Relaxed structures: Fm-3m Pd(100) on C2/m CoGe(001)

3 cells of Pd(100) on 1 of CoGe(001), with [001] along [010]; the film is strained by −1.2% and −5.0% in the plane and +4.5% along its normal. The learned potential PET-MAD placed the film on the substrate, for up to three pairs of terminations. DFT then relaxed up to 6 Å on each side of the interface, with the rest of the substrate held and the rest of the film rigid, and the same atoms of each slab alone.

The interface (12 Co, 12 Ge and 18 Pd atoms), relaxed in r2SCAN+rVV10:
42
Lattice="3.704 0 0 -1.852 5.7774 0 0 0 38.4" pbc="T T F"
Co -0.002 2.193 6.659
Ge -0.001 0.071 7.5
Ge 1.85 3.096 7.666
Co 0.001 4.479 8.247
Co -0.004 2.07 8.955
Co 1.852 5.414 9.869
Ge 1.851 1.091 9.988
Ge -0.003 3.898 10.527
Co 0 1.634 11.382
Ge 1.852 5.124 12.257
Ge 1.852 2.197 12.738
Co 0 3.623 12.951
Co 0 1.212 13.786
Co 1.852 4.579 14.62
Ge 1.852 0.228 14.833
Ge 0 3.077 15.289
Co 0.001 0.778 16.204
Ge 1.853 4.309 17.044
Ge 1.853 1.376 17.506
Co 0.001 2.817 17.681
Co 0.002 0.426 18.636
Co 1.853 3.815 19.353
Ge 0.002 5.286 19.68
Ge 0.002 2.348 19.982
Pd 0.002 0.181 21.332
Pd 1.855 2.115 21.613
Pd 0.004 4.042 21.763
Pd 1.856 0.222 23.635
Pd 0.004 2.089 23.697
Pd 1.856 4.071 23.708
Pd 0.004 0.196 25.723
Pd 1.857 2.121 25.734
Pd 0.004 4.052 25.718
Pd 1.856 0.195 27.765
Pd 0.004 2.121 27.765
Pd 1.856 4.046 27.765
Pd 0 0.188 29.792
Pd 1.852 2.114 29.792
Pd 0 4.04 29.792
Pd 1.851 0.188 31.811
Pd -0.001 2.114 31.811
Pd 1.851 4.04 31.811

The slab of C2/m CoGe(001) alone (12 Co and 12 Ge atoms), relaxed in r2SCAN+rVV10:
24
Lattice="3.704 0 0 -1.852 5.7774 0 0 0 26.88" pbc="T T F"
Co -0.002 2.193 6.769
Ge -0.001 0.071 7.61
Ge 1.85 3.096 7.776
Co 0.001 4.479 8.357
Co -0.004 2.07 9.066
Co 1.852 5.414 9.979
Ge 1.851 1.091 10.099
Ge -0.003 3.898 10.637
Co 0 1.634 11.492
Ge 1.852 5.124 12.368
Ge 1.852 2.197 12.848
Co 0 3.623 13.061
Co 0 1.212 13.896
Co 1.852 4.579 14.731
Ge 1.852 0.228 14.943
Ge 0.001 3.064 15.382
Co 0 0.771 16.34
Ge 1.852 4.309 17.096
Ge 1.852 1.386 17.695
Co 0 2.82 17.757
Co 0.001 0.442 18.86
Co 1.852 3.654 19.321
Ge 0 5.001 19.591
Ge -0.002 2.405 20.147

The strained slab of Fm-3m Pd(100) alone (18 Pd atoms), relaxed in r2SCAN+rVV10:
18
Lattice="3.704 0 0 -1.852 5.7774 0 0 0 24" pbc="T T F"
Pd 0.009 0.152 6.927
Pd 1.861 2.078 6.927
Pd 0.009 4.003 6.929
Pd 1.861 0.152 8.941
Pd 0.009 2.078 8.942
Pd 1.861 4.004 8.942
Pd 0.009 0.152 10.97
Pd 1.861 2.078 10.97
Pd 0.009 4.004 10.97
Pd 1.861 0.152 13.007
Pd 0.009 2.078 13.007
Pd 1.861 4.003 13.007
Pd 0.005 0.145 15.035
Pd 1.857 2.071 15.035
Pd 0.005 3.997 15.035
Pd 1.855 0.145 17.053
Pd 0.004 2.071 17.053
Pd 1.855 3.997 17.053

The interface (12 Co, 12 Ge and 18 Pd atoms), relaxed in r2SCAN+rVV10:
42
Lattice="3.704 0 0 -1.852 5.7774 0 0 0 38.4" pbc="T T F"
Co 0 2.256 6.664
Ge 1.852 1.128 7.374
Co 1.851 5.398 7.563
Ge -0.003 3.993 8.136
Co -0.001 1.645 8.934
Ge 1.852 5.129 9.869
Ge 1.851 2.174 10.276
Co 0.002 3.626 10.55
Co -0.002 1.212 11.361
Co 1.852 4.579 12.203
Ge 1.852 0.228 12.416
Ge 0 3.079 12.897
Co 0 0.808 13.765
Ge 1.852 4.315 14.634
Ge 1.853 1.371 15.106
Co 0.001 2.815 15.311
Co 0.001 0.419 16.202
Co 1.853 3.801 16.962
Ge 0.001 5.207 17.226
Ge 0.001 2.296 17.604
Co 1.853 5.728 18.66
Ge 1.854 3.52 19.429
Co 0.001 2.111 19.868
Ge 1.853 0.469 19.956
Pd 0.001 4.138 21.415
Pd 0.002 0.243 21.643
Pd 1.854 2.237 21.708
Pd 1.855 0.248 23.686
Pd 0.001 2.2 23.706
Pd 1.854 4.121 23.668
Pd 0.002 0.259 25.726
Pd 1.854 2.183 25.737
Pd 0.002 4.113 25.722
Pd 1.853 0.256 27.769
Pd 0.001 2.182 27.769
Pd 1.853 4.108 27.769
Pd -0.003 0.249 29.796
Pd 1.849 2.175 29.796
Pd -0.003 4.101 29.796
Pd 1.849 0.25 31.815
Pd -0.004 2.175 31.815
Pd 1.849 4.101 31.815

The slab of C2/m CoGe(001) alone (12 Co and 12 Ge atoms), relaxed in r2SCAN+rVV10:
24
Lattice="3.704 0 0 -1.852 5.7774 0 0 0 26.88" pbc="T T F"
Co 0 2.256 6.824
Ge 1.852 1.128 7.534
Co 1.851 5.398 7.724
Ge -0.003 3.993 8.297
Co -0.001 1.645 9.094
Ge 1.852 5.129 10.03
Ge 1.851 2.174 10.437
Co 0.002 3.626 10.71
Co -0.002 1.212 11.521
Co 1.852 4.579 12.364
Ge 1.852 0.228 12.577
Ge 0 3.079 13.057
Co 0 0.808 13.926
Ge 1.852 4.315 14.794
Ge 1.852 1.371 15.27
Co 0 2.814 15.461
Co 0 0.432 16.371
Co 1.852 3.82 17.127
Ge 0 5.213 17.383
Ge 0 2.339 17.771
Co 1.852 5.731 18.831
Ge 1.852 3.534 19.584
Ge 1.852 0.694 19.956
Co 0.001 2.075 20.048

The interface (12 Co, 12 Ge and 18 Pd atoms), relaxed in r2SCAN+rVV10:
42
Lattice="3.704 0 0 -1.852 5.7774 0 0 0 38.4" pbc="T T F"
Ge -0.003 0.101 6.713
Ge 1.85 3.228 7.279
Co -0.002 4.593 7.463
Co -0.003 2.03 8.004
Ge 1.85 1.048 9.116
Co 1.85 5.393 9.07
Ge -0.004 3.908 9.717
Co -0.001 1.654 10.502
Ge 1.851 5.138 11.44
Ge 1.852 2.197 11.887
Co 0 3.623 12.099
Co 0 1.212 12.934
Co 1.852 4.579 13.769
Ge 1.852 0.228 13.982
Ge 0 3.079 14.463
Co 0.001 0.805 15.342
Ge 1.853 4.313 16.165
Ge 1.854 1.369 16.712
Co 0.002 2.823 16.87
Co 0.002 0.408 17.766
Co 1.854 3.633 18.433
Ge 0.003 5.062 18.796
Ge 0.003 2.245 19.366
Co 1.855 5.597 20.017
Pd 1.854 3.267 21.071
Pd 0.004 5.231 21.625
Pd 0.006 1.475 21.724
Pd 0.006 3.375 23.584
Pd 1.857 5.255 23.636
Pd 1.858 1.45 23.661
Pd 0.006 1.436 25.661
Pd 1.857 3.359 25.661
Pd 0.006 5.28 25.67
Pd 1.857 1.434 27.705
Pd 0.005 3.36 27.705
Pd 1.857 5.285 27.705
Pd 0.001 1.427 29.733
Pd 1.853 3.353 29.733
Pd 0.001 5.278 29.733
Pd 1.852 1.427 31.751
Pd 0 3.353 31.751
Pd 1.852 5.279 31.751

The slab of C2/m CoGe(001) alone (12 Co and 12 Ge atoms), relaxed in r2SCAN+rVV10:
24
Lattice="3.704 0 0 -1.852 5.7774 0 0 0 26.88" pbc="T T F"
Ge -0.003 0.101 6.776
Ge 1.85 3.228 7.342
Co -0.002 4.593 7.526
Co -0.003 2.03 8.067
Co 1.85 5.393 9.133
Ge 1.85 1.048 9.179
Ge -0.004 3.908 9.779
Co -0.001 1.654 10.565
Ge 1.851 5.138 11.503
Ge 1.852 2.197 11.949
Co 0 3.623 12.162
Co 0 1.212 12.997
Co 1.852 4.579 13.832
Ge 1.852 0.228 14.044
Ge 0 3.079 14.525
Co 0.001 0.798 15.399
Ge 1.852 4.329 16.256
Ge 1.852 1.362 16.778
Co 0 2.813 16.931
Co 0 0.404 17.84
Co 1.853 3.786 18.526
Ge 0 5.121 19.171
Ge 0.001 2.43 19.314
Co 0 0.299 20.111
